Relaxed point defects in Sr3Se2Sb2AlNa (P2/m)

Each is one defect in a periodic cell, named by the atoms that it adds and removes. Nearby atoms may have rearranged, and its site needn't be the most stable one. Unless it was free, the lattice is the bulk crystal's, which may come from another functional.

One Se vacancy (Al8Na8Sb16Se15Sr24), relaxed in r2SCAN:
71
Lattice="8.1243 -9.1001 -0.0518 8.1243 9.1001 -0.0518 -19.0124 0 15.0541" pbc="T T T"
Sr 8.125 -4.547 -0.05
Sr 12.197 -2.28 -0.078
Sr 16.246 0 -0.103
Sr 12.197 2.28 -0.078
Sr 8.125 4.547 -0.05
Sr 4.041 -2.276 -0.015
Sr 4.041 2.276 -0.015
Se 5.44 -4.537 1.701
Se 9.513 -2.289 1.705
Se 13.561 0 1.651
Se 9.513 2.289 1.705
Se 5.44 4.537 1.701
Se 1.342 -2.282 1.768
Se 1.342 2.282 1.768
Sr 10.847 0 3.424
Sr 2.736 -4.546 3.474
Sr -1.323 -2.28 3.515
Sr 6.842 -2.28 3.463
Sr 2.628 0 3.519
Sr -1.323 2.28 3.515
Sr 6.842 2.28 3.463
Sr 2.736 4.546 3.474
Sb 4.215 -2.265 5.41
Sb 4.215 2.265 5.41
Sb -3.92 -2.276 5.488
Sb -3.92 2.276 5.488
Sb 7.959 0 5.625
Sb -0.177 -4.552 5.685
Sb -0.18 0 5.685
Sb -0.177 4.552 5.685
Al 5.429 0 6.448
Na 1.435 -6.825 6.494
Al -2.709 -4.554 6.509
Na 1.438 -2.28 6.485
Al -2.711 0 6.513
Na 1.438 2.28 6.485
Al -2.709 4.554 6.509
Na 1.435 6.825 6.494
Al -0.055 -4.551 8.444
Al -0.054 0 8.446
Al -0.055 4.551 8.444
Na -4.194 -6.832 8.454
Na -4.195 -2.279 8.471
Al -8.172 0 8.493
Na -4.195 2.279 8.471
Na -4.194 6.832 8.454
Sb -2.586 -4.556 9.269
Sb -10.703 0 9.316
Sb -2.585 0 9.269
Sb -2.586 4.556 9.269
Sb -6.966 -2.28 9.527
Sb 1.158 -2.272 9.467
Sb -6.966 2.28 9.527
Sb 1.158 2.272 9.467
Sr -1.45 -2.277 11.435
Sr -1.45 2.277 11.435
Sr -5.489 -4.557 11.48
Sr -9.574 -2.275 11.488
Sr -13.615 0 11.541
Sr -5.485 0 11.475
Sr -9.574 2.275 11.488
Sr -5.489 4.557 11.48
Se -4.122 -2.278 13.187
Se -8.188 0 13.248
Se -4.122 2.278 13.187
Se -8.198 -4.558 13.254
Se -12.252 -2.264 13.262
Se -16.327 0 13.306
Se -12.252 2.264 13.262
Se -8.198 4.558 13.254
Sr -10.833 0 14.998
